Relaxed structures: P63/mmc Zr(0001) on C2/m Al2O3(100)

7 cells of Zr(0001) on 4 of Al2O3(100), with [1-100] along [010]; the film is strained by +3.6% and −0.9% in the plane and −1.0% along its normal. The learned potential PET-MAD placed the film on the substrate, for up to three pairs of terminations. DFT then relaxed up to 6 Å on each side of the interface, with the rest of the substrate held and the rest of the film rigid, and the same atoms of each slab alone.

The interface (Al64O96Zr35), relaxed in r2SCAN+rVV10:
195
Lattice="-5.8057 0 0 -2.9028 -11.2194 0 0 0 48" pbc="T T F"
O -7.257 -10.081 7.285
O -4.354 -10.081 7.285
O -7.258 -6.909 7.31
O -4.355 -6.909 7.31
O -4.354 -4.471 7.285
O -1.451 -4.471 7.285
O -4.355 -1.299 7.31
O -1.452 -1.299 7.31
Al -5.805 -5.686 7.543
Al -2.902 -5.686 7.543
Al -5.805 -0.076 7.543
Al -2.902 -0.076 7.543
Al -7.256 -8.501 8.123
Al -4.354 -8.501 8.123
Al -4.353 -2.891 8.123
Al -1.451 -2.891 8.123
O -5.805 -8.517 9.139
O -2.902 -8.517 9.139
O -5.805 -2.907 9.139
O -2.902 -2.907 9.139
O -5.805 -5.661 9.362
O -2.902 -5.661 9.362
O -5.805 -0.051 9.362
O -2.902 -0.051 9.362
Al -7.256 -5.697 10.329
Al -4.354 -5.697 10.329
Al -4.354 -0.087 10.329
Al -1.451 -0.087 10.329
Al -5.805 -8.421 11.02
Al -2.902 -8.421 11.02
Al -5.805 -2.812 11.02
Al -2.902 -2.812 11.02
O -7.256 -7.254 11.113
O -4.354 -7.254 11.113
O -4.354 -1.645 11.113
O -1.451 -1.645 11.113
O -7.256 -9.765 11.218
O -4.353 -9.765 11.218
O -4.353 -4.156 11.218
O -1.451 -4.156 11.218
O -5.806 -8.584 12.966
O -2.903 -8.584 12.966
O -5.806 -2.974 12.966
O -2.903 -2.974 12.966
O -5.806 -11.114 13.094
O -2.903 -11.114 13.094
Al -7.257 -9.935 13.136
Al -4.354 -9.935 13.136
O -5.806 -5.504 13.094
O -2.903 -5.504 13.094
Al -4.354 -4.326 13.136
Al -1.451 -4.326 13.136
Al -5.806 -7.057 13.904
Al -2.903 -7.057 13.904
Al -5.806 -1.448 13.904
Al -2.903 -1.448 13.904
O -7.257 -7.107 14.886
O -4.354 -7.107 14.886
O -4.354 -1.497 14.886
O -1.451 -1.497 14.886
O -7.257 -9.813 14.995
O -4.354 -9.813 14.995
O -4.354 -4.204 14.995
O -1.451 -4.204 14.995
Al -5.806 -9.863 15.977
Al -2.903 -9.863 15.977
Al -5.806 -4.253 15.977
Al -2.903 -4.253 15.977
Al -7.257 -6.985 16.745
Al -4.354 -6.985 16.745
Al -4.354 -1.375 16.745
Al -1.451 -1.375 16.745
O -5.806 -5.807 16.786
O -2.903 -5.807 16.786
O -5.806 -0.197 16.786
O -2.903 -0.197 16.786
O -5.806 -8.336 16.915
O -2.903 -8.336 16.915
O -5.806 -2.727 16.915
O -2.903 -2.727 16.915
O -7.257 -7.159 18.668
O -4.354 -7.159 18.668
O -4.354 -1.549 18.668
O -1.451 -1.549 18.668
O -7.257 -9.688 18.796
O -4.354 -9.688 18.796
Al -5.806 -8.51 18.838
Al -2.903 -8.51 18.838
O -4.354 -4.079 18.796
O -1.451 -4.079 18.796
Al -5.806 -2.901 18.838
Al -2.903 -2.901 18.838
Al -7.257 -5.632 19.606
Al -4.354 -5.632 19.606
Al -4.354 -0.022 19.606
Al -1.451 -0.022 19.606
O -5.806 -5.681 20.588
O -2.903 -5.681 20.588
O -5.806 -0.072 20.588
O -2.903 -0.072 20.588
O -5.806 -8.388 20.697
O -2.903 -8.388 20.697
O -5.806 -2.779 20.697
O -2.903 -2.779 20.697
Al -7.257 -8.438 21.678
Al -4.354 -8.438 21.678
Al -4.354 -2.828 21.678
Al -1.451 -2.828 21.678
Al -5.806 -11.169 22.446
Al -2.903 -11.169 22.446
Al -5.806 -5.559 22.446
Al -2.903 -5.559 22.446
O -7.257 -9.991 22.488
O -4.354 -9.991 22.488
O -4.354 -4.381 22.488
O -1.451 -4.381 22.488
O -7.257 -6.911 22.616
O -4.354 -6.911 22.616
O -4.354 -1.302 22.616
O -1.451 -1.302 22.616
O -5.807 -5.728 24.383
O -2.905 -5.731 24.386
O -5.805 -0.126 24.382
O -2.904 -0.126 24.373
O -5.806 -8.283 24.48
O -2.902 -8.272 24.507
Al -7.251 -7.095 24.532
Al -4.361 -7.095 24.531
O -5.808 -2.671 24.506
O -2.905 -2.679 24.5
Al -4.351 -1.493 24.533
Al -1.458 -1.494 24.532
Al -5.805 -9.822 25.331
Al -2.902 -9.822 25.335
Al -5.812 -4.211 25.359
Al -2.909 -4.217 25.36
O -7.254 -9.85 26.326
O -4.355 -9.85 26.325
O -7.24 -6.987 26.381
O -4.373 -6.985 26.377
O -4.362 -4.236 26.356
O -1.457 -4.24 26.356
O -4.341 -1.375 26.382
O -1.467 -1.375 26.378
Al -2.905 -7.079 27.312
Al -5.808 -1.338 27.321
Al -5.804 -6.957 27.385
Al -2.902 -1.451 27.379
Al -7.238 -9.82 28.22
Al -4.362 -9.821 28.22
O -5.799 -11.142 28.279
O -2.905 -11.098 28.322
O -2.905 -8.561 28.27
O -5.8 -8.501 28.253
O -2.915 -5.615 28.305
O -5.812 -5.435 28.307
Al -4.364 -4.2 28.27
Al -1.464 -4.221 28.27
O -2.909 -2.987 28.271
O -5.819 -2.816 28.288
Zr -2.956 -6.373 30.475
Zr -5.864 -2.002 30.471
Zr -5.822 -8.37 30.614
Zr -2.909 -0.035 30.61
Zr -2.847 -9.808 30.783
Zr -5.748 -5.063 30.828
Zr -2.85 -3.33 30.836
Zr -3.991 -8.124 33.101
Zr -6.933 -6.674 33.109
Zr -4.033 -1.718 33.11
Zr -1.082 -0.268 33.104
Zr -6.783 -9.806 33.226
Zr -3.864 -5.016 33.228
Zr -0.961 -3.37 33.221
Zr -2.86 -9.802 35.704
Zr -5.763 -8.199 35.704
Zr -2.86 -6.597 35.704
Zr -5.763 -4.994 35.704
Zr -2.86 -3.391 35.704
Zr -5.763 -1.788 35.704
Zr -2.86 -0.186 35.704
Zr -6.829 -9.809 38.297
Zr -3.927 -8.207 38.297
Zr -6.829 -6.604 38.297
Zr -3.926 -5.001 38.297
Zr -1.024 -3.398 38.297
Zr -3.927 -1.796 38.297
Zr -1.024 -0.193 38.297
Zr -2.902 -9.814 40.701
Zr -5.805 -8.211 40.701
Zr -2.902 -6.608 40.701
Zr -5.805 -5.005 40.701
Zr -2.902 -3.403 40.701
Zr -5.805 -1.8 40.701
Zr -2.902 -0.197 40.701

The strained slab of P63/mmc Zr(0001) alone (Zr35), relaxed in r2SCAN+rVV10:
35
Lattice="-5.8057 0 0 -2.9028 -11.2194 0 0 0 23.04" pbc="T T F"
Zr -2.943 -9.779 6.538
Zr -5.85 -8.158 6.539
Zr -2.934 -6.559 6.539
Zr -5.847 -4.97 6.538
Zr -2.943 -3.357 6.539
Zr -5.846 -1.748 6.54
Zr -2.936 -0.154 6.539
Zr -6.919 -9.796 8.924
Zr -4.016 -8.194 8.924
Zr -6.919 -6.59 8.927
Zr -4.018 -4.988 8.925
Zr -1.112 -3.386 8.924
Zr -4.016 -1.782 8.926
Zr -1.115 -0.179 8.927
Zr -2.925 -9.78 11.519
Zr -5.828 -8.178 11.519
Zr -2.925 -6.575 11.519
Zr -5.828 -4.972 11.519
Zr -2.925 -3.369 11.519
Zr -5.828 -1.766 11.519
Zr -2.926 -0.164 11.519
Zr -6.895 -9.788 14.111
Zr -3.992 -8.185 14.111
Zr -6.895 -6.582 14.111
Zr -3.992 -4.979 14.111
Zr -1.089 -3.377 14.111
Zr -3.992 -1.774 14.111
Zr -1.089 -0.171 14.111
Zr -2.967 -9.792 16.516
Zr -5.87 -8.189 16.516
Zr -2.967 -6.586 16.516
Zr -5.87 -4.984 16.516
Zr -2.967 -3.381 16.516
Zr -5.87 -1.778 16.516
Zr -2.967 -0.175 16.516
